Relaxed structures: Ama2 Sr2GeSe4(010) on P2/c ScNbO4(110)

1 cell of Sr2GeSe4(010) on 2 of ScNbO4(110), with [001] along [1-10]; the film is strained by +0.3% and −1.4% in the plane and +0.6% along its normal. The learned potential PET-MAD placed the film on the substrate, for up to three pairs of terminations. DFT then relaxed up to 6 Å on each side of the interface, with the rest of the substrate held and the rest of the film rigid, and the same atoms of each slab alone.

The interface (8 Ge, 20 Nb, 80 O, 20 Sc, 32 Se and 16 Sr atoms), relaxed in r2SCAN+rVV10:
176
Lattice="-0.0962 7.4417 0 -10.1778 0 0 0 0 53.76" pbc="T T F"
O -6.346 0.839 6.984
O -1.257 0.839 6.984
O -5.863 4.289 7.04
O -0.774 4.289 7.04
Sc -6.095 6.288 7.621
Sc -1.007 6.288 7.621
Nb -6.355 2.581 7.716
Nb -1.267 2.581 7.716
O -8.081 2.981 8.109
O -2.992 2.981 8.109
O -9.42 6.882 8.218
O -4.331 6.882 8.218
O -5.469 2.303 9.357
O -0.38 2.303 9.357
O -7.075 5.982 9.351
O -1.986 5.982 9.351
Nb -8.751 6.907 9.933
Nb -3.662 6.907 9.933
Sc -8.775 3.164 9.983
Sc -3.687 3.164 9.983
O -7.917 1.176 10.183
O -2.828 1.176 10.183
O -9.678 4.988 10.218
O -4.59 4.988 10.218
O -5.284 7.287 11.008
O -0.195 7.287 11.008
O -7.025 3.673 11.057
O -1.936 3.673 11.057
Sc -6.198 1.618 11.276
Sc -1.109 1.618 11.276
Nb -6.206 5.343 11.285
Nb -1.117 5.343 11.285
O -7.813 6.351 11.791
O -2.724 6.351 11.791
O -9.569 2.643 11.912
O -4.48 2.643 11.912
O -5.443 5.283 12.997
O -0.355 5.283 12.997
O -7.155 1.581 13.092
O -2.066 1.581 13.092
Nb -8.761 2.604 13.606
Nb -3.672 2.604 13.606
Sc -8.809 6.321 13.61
Sc -3.72 6.321 13.61
O -7.988 4.303 13.829
O -2.899 4.303 13.829
O -9.7 0.673 13.863
O -4.611 0.673 13.863
O -5.278 2.946 14.7
O -0.19 2.946 14.7
O -7.086 6.758 14.733
O -1.998 6.758 14.733
Nb -6.217 1.015 14.956
Nb -1.128 1.015 14.956
Sc -6.265 4.74 14.953
Sc -1.176 4.74 14.953
O -7.823 2.038 15.471
O -2.734 2.038 15.471
O -9.631 5.778 15.565
O -4.542 5.778 15.565
O -5.443 0.959 16.669
O -0.354 0.959 16.669
O -7.251 4.699 16.764
O -2.163 4.699 16.764
Sc -8.809 1.997 17.282
Sc -3.72 1.997 17.282
Nb -8.857 5.722 17.278
Nb -3.769 5.722 17.278
O -9.796 3.791 17.535
O -4.707 3.791 17.535
O -8.084 7.421 17.501
O -2.995 7.421 17.501
O -7.086 2.433 18.405
O -1.998 2.433 18.405
O -5.375 6.064 18.371
O -0.286 6.064 18.371
Sc -6.265 0.416 18.624
Sc -1.176 0.416 18.624
Nb -6.313 4.132 18.628
Nb -1.224 4.132 18.628
O -7.919 5.156 19.142
O -2.83 5.156 19.142
O -9.631 1.454 19.237
O -4.542 1.454 19.237
O -5.494 4.07 20.326
O -0.457 4.085 20.338
O -7.255 0.403 20.438
O -2.183 0.373 20.423
Nb -3.711 1.38 20.945
Sc -8.943 5.155 20.901
Nb -8.934 1.468 20.981
Sc -3.779 5.125 20.986
O -8.059 3.105 21.15
O -2.975 3.087 21.198
O -9.928 6.939 21.179
O -4.804 6.88 21.316
O -0.358 1.809 22.004
O -7.228 5.504 22.079
O -2.089 5.603 22.095
O -5.269 1.658 22.246
Sc -6.268 3.494 22.241
Nb -6.537 7.234 22.202
Sc -1.262 3.642 22.327
Nb -1.245 7.287 22.421
O -8.089 0.818 22.754
O -2.78 0.824 22.837
O -9.688 4.621 22.788
O -4.6 4.46 22.921
O -0.366 7.346 24.034
O -7.078 3.445 24.053
O -6.324 7.313 24.083
Sc -4.298 0.666 24.233
O -1.928 3.958 24.249
Nb -8.731 4.175 24.352
Nb -3.672 4.428 24.587
Sc -8.5 0.227 24.677
O -9.687 2.785 24.939
O -3.655 6.275 24.863
O -3.909 2.378 24.985
O -8.63 5.733 25.435
Sr -1.493 2.127 26.137
Se -8.684 1.089 27.104
Se -4.043 4.035 27.124
Sr -8.781 5.726 28.004
Se -5.912 7.145 28.404
Se -2.085 7.311 28.441
Ge -3.955 5.886 28.593
Se -0.684 3.563 28.906
Ge -8.914 2.286 29.179
Se -7.013 3.584 29.382
Sr -4.154 2.007 29.491
Se -8.97 0.501 30.724
Se -3.878 4.758 30.687
Sr -1.398 6.252 31.439
Sr -6.514 6.108 31.465
Se -3.926 0.478 32.206
Se -9.076 4.751 32.28
Sr -9.035 2.038 33.501
Se -5.887 3.473 33.783
Se -2.023 3.518 33.795
Ge -3.939 2.153 33.876
Ge -9.076 5.873 34.379
Se -7.162 7.24 34.463
Se -0.847 7.192 34.473
Sr -3.991 5.758 34.753
Se -3.941 1.032 35.976
Se -9.066 4.197 36.048
Sr -1.406 2.446 36.788
Sr -6.495 2.452 36.783
Se -3.974 4.199 37.519
Se -9.028 1.03 37.593
Sr -9.083 5.759 38.813
Se -5.935 7.194 39.095
Se -2.071 7.239 39.107
Ge -3.987 5.874 39.188
Ge -9.028 2.152 39.691
Se -7.114 3.519 39.775
Se -0.799 3.471 39.785
Sr -3.943 2.037 40.065
Se -3.99 4.752 41.288
Se -9.018 0.476 41.36
Sr -1.36 6 42.06
Sr -6.511 6.26 42.087
Se -3.826 0.509 42.853
Se -8.914 4.643 42.873
Sr -9.502 1.975 44.105
Se -1.966 3.619 44.253
Se -5.717 3.601 44.383
Ge -3.795 2.232 44.509
Ge -9.06 5.59 45.052
Se -7.239 7.145 45.099
Sr -3.798 5.958 45.225
Se -0.807 6.944 45.163
Se -9.043 3.877 46.645
Se -3.735 1.237 46.672
Sr -6.586 2.133 46.78

The strained slab of Ama2 Sr2GeSe4(010) alone (8 Ge, 32 Se and 16 Sr atoms), relaxed in r2SCAN+rVV10:
56
Lattice="-0.0962 7.4417 0 -10.1778 0 0 0 0 33.6" pbc="T T F"
Sr -1.498 2.048 6.785
Se -8.829 1.167 6.905
Se -3.938 3.82 6.916
Sr -8.917 5.881 8.338
Se -5.92 6.869 8.412
Ge -3.99 5.517 8.538
Se -2.163 7.076 8.498
Ge -8.905 2.162 9.068
Se -0.656 3.529 9.192
Se -7.071 3.553 9.312
Sr -4.411 1.904 9.443
Se -8.94 0.432 10.725
Se -3.859 4.563 10.712
Sr -6.477 5.937 11.518
Sr -1.44 6.167 11.5
Se -3.945 0.4 12.221
Se -9.095 4.673 12.295
Sr -9.054 1.959 13.515
Se -5.906 3.394 13.797
Se -2.043 3.44 13.81
Ge -3.958 2.075 13.891
Ge -9.095 5.795 14.394
Se -0.866 7.113 14.487
Se -7.181 7.161 14.478
Sr -4.01 5.68 14.768
Se -3.961 0.953 15.99
Se -9.085 4.119 16.062
Sr -6.515 2.373 16.798
Sr -1.425 2.368 16.803
Se -3.994 4.121 17.533
Se -9.047 0.952 17.607
Sr -9.102 5.68 18.828
Se -5.954 7.115 19.11
Se -2.091 7.16 19.122
Ge -4.006 5.795 19.203
Ge -9.047 2.074 19.706
Se -7.133 3.441 19.79
Se -0.818 3.392 19.799
Sr -3.962 1.959 20.08
Se -4.009 4.674 21.302
Se -9.037 0.398 21.374
Sr -1.379 5.922 22.075
Sr -6.531 6.181 22.102
Se -3.845 0.431 22.868
Se -8.933 4.565 22.887
Sr -9.521 1.896 24.119
Se -1.986 3.541 24.268
Se -5.736 3.523 24.398
Ge -3.814 2.154 24.524
Ge -9.079 5.512 25.067
Se -7.258 7.067 25.113
Sr -3.818 5.88 25.24
Se -0.826 6.866 25.178
Se -3.754 1.158 26.687
Se -9.062 3.799 26.66
Sr -6.605 2.055 26.795
